Relaxed surfaces of Nb3GaC2 (P63/mmc)

Miller indices refer to the conventional cell with roughly a = 3.1 Å, c = 19.1 Å. A slab's termination, or an adsorbate's site, needn't be the most stable one. Unless it was free, the lattice is the bulk crystal's, which may come from another functional.

A (10-10) slab (12 C, 6 Ga and 18 Nb atoms), relaxed in RPBE:
36
Lattice="3.1451 0 0 0 19.1472 0 0 0 25.675" pbc="T T F"
Ga 0 4.787 7.602
Nb 1.573 2.634 8.565
Nb 1.573 6.94 8.565
C 0 1.329 9.153
C 0 8.244 9.153
Nb 1.573 0.143 10.228
Nb 1.573 9.43 10.228
Ga 1.573 4.787 10.323
C 0 10.916 10.913
C 0 17.805 10.913
Nb 0 2.584 11.102
Nb 0 6.99 11.102
Nb 1.573 12.008 11.865
Nb 1.573 16.713 11.865
C 1.573 1.341 11.991
C 1.573 8.233 11.991
Ga 0 14.36 12.635
Nb 0 0 12.838
Nb 0 9.574 12.838
Ga 0 4.787 13.04
C 1.573 10.915 13.684
C 1.573 17.806 13.684
Nb 1.573 2.434 13.81
Nb 1.573 7.139 13.81
Nb 0 12.157 14.573
Nb 0 16.564 14.573
C 0 1.342 14.762
C 0 8.231 14.762
Nb 1.573 9.717 15.447
Ga 1.573 14.36 15.352
Nb 1.573 19.004 15.447
C 0 10.903 16.522
C 0 17.818 16.522
Nb 1.573 12.207 17.11
Nb 1.573 16.513 17.11
Ga 0 14.36 18.073

A (10-10) slab with H added as an adsorbate (24 C, 12 Ga, 1 H and 36 Nb atoms), relaxed in RPBE with the first 56 atoms held:
73
Lattice="6.2903 0 0 0 19.1472 0 0 0 25.675" pbc="T T F"
Ga 0 4.787 6.352
Ga 3.145 4.787 6.352
Nb 1.573 2.634 7.315
Nb 4.718 2.634 7.315
Nb 1.573 6.94 7.315
Nb 4.718 6.94 7.315
C 0 1.329 7.903
C 3.145 1.329 7.903
C 0 8.244 7.903
C 3.145 8.244 7.903
Nb 1.573 0.143 8.978
Nb 4.718 0.143 8.978
Nb 1.573 9.43 8.978
Nb 4.718 9.43 8.978
Ga 1.573 4.787 9.073
Ga 4.718 4.787 9.073
C 0 10.916 9.663
C 3.145 10.916 9.663
C 0 17.805 9.663
C 3.145 17.805 9.663
Nb 0 2.584 9.852
Nb 3.145 2.584 9.852
Nb 0 6.99 9.852
Nb 3.145 6.99 9.852
Nb 1.573 12.008 10.615
Nb 4.718 12.008 10.615
Nb 1.573 16.713 10.615
Nb 4.718 16.713 10.615
C 1.573 1.341 10.741
C 4.718 1.341 10.741
C 1.573 8.233 10.741
C 4.718 8.233 10.741
Ga 0 14.36 11.385
Ga 3.145 14.36 11.385
Nb 0 0 11.588
Nb 3.145 0 11.588
Nb 0 9.574 11.588
Nb 3.145 9.574 11.588
Ga 0 4.787 11.79
Ga 3.145 4.787 11.79
C 1.573 10.915 12.434
C 4.718 10.915 12.434
C 1.573 17.806 12.434
C 4.718 17.806 12.434
Nb 1.573 2.434 12.56
Nb 4.718 2.434 12.56
Nb 1.573 7.139 12.56
Nb 4.718 7.139 12.56
Nb 0 12.157 13.323
Nb 3.145 12.157 13.323
Nb 0 16.564 13.323
Nb 3.145 16.564 13.323
C 0 1.342 13.512
C 3.145 1.342 13.512
C 0 8.231 13.512
C 3.145 8.231 13.512
Ga 1.572 14.355 14.125
Ga 4.718 14.355 14.125
Nb 1.576 9.721 14.197
Nb 4.715 9.721 14.197
Nb 1.572 19.002 14.197
Nb 4.718 19.002 14.197
C 0 10.903 15.241
C 3.145 10.915 15.269
C 0 17.799 15.266
C 3.145 17.822 15.267
Nb 1.568 12.202 15.894
Nb 4.722 12.202 15.894
Nb 1.593 16.509 15.87
Nb 4.697 16.509 15.87
Ga 3.145 14.358 16.9
Ga 0 14.533 16.867
H 0 12.738 17.163

A (10-10) slab with H added as an adsorbate (24 C, 12 Ga, 1 H and 36 Nb atoms), relaxed in RPBE with the first 56 atoms held:
73
Lattice="6.2903 0 0 0 19.1472 0 0 0 25.675" pbc="T T F"
Ga 0 4.787 6.352
Ga 3.145 4.787 6.352
Nb 1.573 2.634 7.315
Nb 4.718 2.634 7.315
Nb 1.573 6.94 7.315
Nb 4.718 6.94 7.315
C 0 1.329 7.903
C 3.145 1.329 7.903
C 0 8.244 7.903
C 3.145 8.244 7.903
Nb 1.573 0.143 8.978
Nb 4.718 0.143 8.978
Nb 1.573 9.43 8.978
Nb 4.718 9.43 8.978
Ga 1.573 4.787 9.073
Ga 4.718 4.787 9.073
C 0 10.916 9.663
C 3.145 10.916 9.663
C 0 17.805 9.663
C 3.145 17.805 9.663
Nb 0 2.584 9.852
Nb 3.145 2.584 9.852
Nb 0 6.99 9.852
Nb 3.145 6.99 9.852
Nb 1.573 12.008 10.615
Nb 4.718 12.008 10.615
Nb 1.573 16.713 10.615
Nb 4.718 16.713 10.615
C 1.573 1.341 10.741
C 4.718 1.341 10.741
C 1.573 8.233 10.741
C 4.718 8.233 10.741
Ga 0 14.36 11.385
Ga 3.145 14.36 11.385
Nb 0 0 11.588
Nb 3.145 0 11.588
Nb 0 9.574 11.588
Nb 3.145 9.574 11.588
Ga 0 4.787 11.79
Ga 3.145 4.787 11.79
C 1.573 10.915 12.434
C 4.718 10.915 12.434
C 1.573 17.806 12.434
C 4.718 17.806 12.434
Nb 1.573 2.434 12.56
Nb 4.718 2.434 12.56
Nb 1.573 7.139 12.56
Nb 4.718 7.139 12.56
Nb 0 12.157 13.323
Nb 3.145 12.157 13.323
Nb 0 16.564 13.323
Nb 3.145 16.564 13.323
C 0 1.342 13.512
C 3.145 1.342 13.512
C 0 8.231 13.512
C 3.145 8.231 13.512
Ga 4.718 14.351 14.063
Nb 1.573 9.711 14.194
Nb 4.718 9.722 14.198
Ga 1.573 14.382 14.152
Nb 1.573 18.997 14.202
Nb 4.718 19.008 14.193
C 3.155 10.906 15.269
C 6.28 10.906 15.269
C 0.003 17.802 15.257
C 3.142 17.802 15.257
Nb 1.573 12.194 15.846
Nb 4.718 16.467 15.807
Nb 4.718 12.221 15.874
Nb 1.573 16.543 15.968
Ga 0.037 14.351 16.815
Ga 3.108 14.351 16.815
H 1.573 15.595 17.617

A (10-10) slab with CO added as an adsorbate (25 C, 12 Ga, 36 Nb and 1 O atoms), relaxed in RPBE with the first 56 atoms held:
74
Lattice="6.2903 0 0 0 19.1472 0 0 0 25.675" pbc="T T F"
Ga 0 4.787 6.352
Ga 3.145 4.787 6.352
Nb 1.573 2.634 7.315
Nb 4.718 2.634 7.315
Nb 1.573 6.94 7.315
Nb 4.718 6.94 7.315
C 0 1.329 7.903
C 3.145 1.329 7.903
C 0 8.244 7.903
C 3.145 8.244 7.903
Nb 1.573 0.143 8.978
Nb 4.718 0.143 8.978
Nb 1.573 9.43 8.978
Nb 4.718 9.43 8.978
Ga 1.573 4.787 9.073
Ga 4.718 4.787 9.073
C 0 10.916 9.663
C 3.145 10.916 9.663
C 0 17.805 9.663
C 3.145 17.805 9.663
Nb 0 2.584 9.852
Nb 3.145 2.584 9.852
Nb 0 6.99 9.852
Nb 3.145 6.99 9.852
Nb 1.573 12.008 10.615
Nb 4.718 12.008 10.615
Nb 1.573 16.713 10.615
Nb 4.718 16.713 10.615
C 1.573 1.341 10.741
C 4.718 1.341 10.741
C 1.573 8.233 10.741
C 4.718 8.233 10.741
Ga 0 14.36 11.385
Ga 3.145 14.36 11.385
Nb 0 0 11.588
Nb 3.145 0 11.588
Nb 0 9.574 11.588
Nb 3.145 9.574 11.588
Ga 0 4.787 11.79
Ga 3.145 4.787 11.79
C 1.573 10.915 12.434
C 4.718 10.915 12.434
C 1.573 17.806 12.434
C 4.718 17.806 12.434
Nb 1.573 2.434 12.56
Nb 4.718 2.434 12.56
Nb 1.573 7.139 12.56
Nb 4.718 7.139 12.56
Nb 0 12.157 13.323
Nb 3.145 12.157 13.323
Nb 0 16.564 13.323
Nb 3.145 16.564 13.323
C 0 1.342 13.512
C 3.145 1.342 13.512
C 0 8.231 13.512
C 3.145 8.231 13.512
Nb 1.572 9.717 14.195
Nb 4.712 9.726 14.2
Ga 1.582 14.323 14.161
Ga 4.742 14.327 14.172
Nb 1.571 19.006 14.194
Nb 4.718 19.01 14.191
C 0.009 10.889 15.153
C 3.147 10.92 15.273
C 3.135 17.838 15.265
C 6.282 17.821 15.262
Nb 1.567 16.53 15.871
Nb 4.689 16.545 15.865
Nb 1.556 12.124 15.987
Nb 4.784 12.174 16.03
Ga 3.144 14.36 16.824
Ga 6.235 14.461 16.819
C 6.102 11.866 17.601
O 0.835 11.531 18.191

A (10-10) slab with CO added as an adsorbate (25 C, 12 Ga, 36 Nb and 1 O atoms), relaxed in RPBE with the first 56 atoms held:
74
Lattice="6.2903 0 0 0 19.1472 0 0 0 25.675" pbc="T T F"
Ga 0 4.787 6.352
Ga 3.145 4.787 6.352
Nb 1.573 2.634 7.315
Nb 4.718 2.634 7.315
Nb 1.573 6.94 7.315
Nb 4.718 6.94 7.315
C 0 1.329 7.903
C 3.145 1.329 7.903
C 0 8.244 7.903
C 3.145 8.244 7.903
Nb 1.573 0.143 8.978
Nb 4.718 0.143 8.978
Nb 1.573 9.43 8.978
Nb 4.718 9.43 8.978
Ga 1.573 4.787 9.073
Ga 4.718 4.787 9.073
C 0 10.916 9.663
C 3.145 10.916 9.663
C 0 17.805 9.663
C 3.145 17.805 9.663
Nb 0 2.584 9.852
Nb 3.145 2.584 9.852
Nb 0 6.99 9.852
Nb 3.145 6.99 9.852
Nb 1.573 12.008 10.615
Nb 4.718 12.008 10.615
Nb 1.573 16.713 10.615
Nb 4.718 16.713 10.615
C 1.573 1.341 10.741
C 4.718 1.341 10.741
C 1.573 8.233 10.741
C 4.718 8.233 10.741
Ga 0 14.36 11.385
Ga 3.145 14.36 11.385
Nb 0 0 11.588
Nb 3.145 0 11.588
Nb 0 9.574 11.588
Nb 3.145 9.574 11.588
Ga 0 4.787 11.79
Ga 3.145 4.787 11.79
C 1.573 10.915 12.434
C 4.718 10.915 12.434
C 1.573 17.806 12.434
C 4.718 17.806 12.434
Nb 1.573 2.434 12.56
Nb 4.718 2.434 12.56
Nb 1.573 7.139 12.56
Nb 4.718 7.139 12.56
Nb 0 12.157 13.323
Nb 3.145 12.157 13.323
Nb 0 16.564 13.323
Nb 3.145 16.564 13.323
C 0 1.342 13.512
C 3.145 1.342 13.512
C 0 8.231 13.512
C 3.145 8.231 13.512
Ga 4.718 14.357 14.11
Nb 1.572 9.732 14.207
Nb 4.718 9.718 14.196
Ga 1.572 14.328 14.164
Nb 1.572 19.003 14.197
Nb 4.718 19 14.198
C 3.145 10.913 15.257
C 6.287 10.913 15.255
C 3.145 17.813 15.267
C 6.289 17.813 15.267
Nb 4.715 12.195 15.866
Nb 1.573 16.521 15.873
Nb 4.717 16.512 15.872
Nb 1.569 12.192 16.002
Ga 0.01 14.381 16.852
Ga 3.134 14.379 16.854
C 1.534 11.76 18.108
O 1.513 11.521 19.248
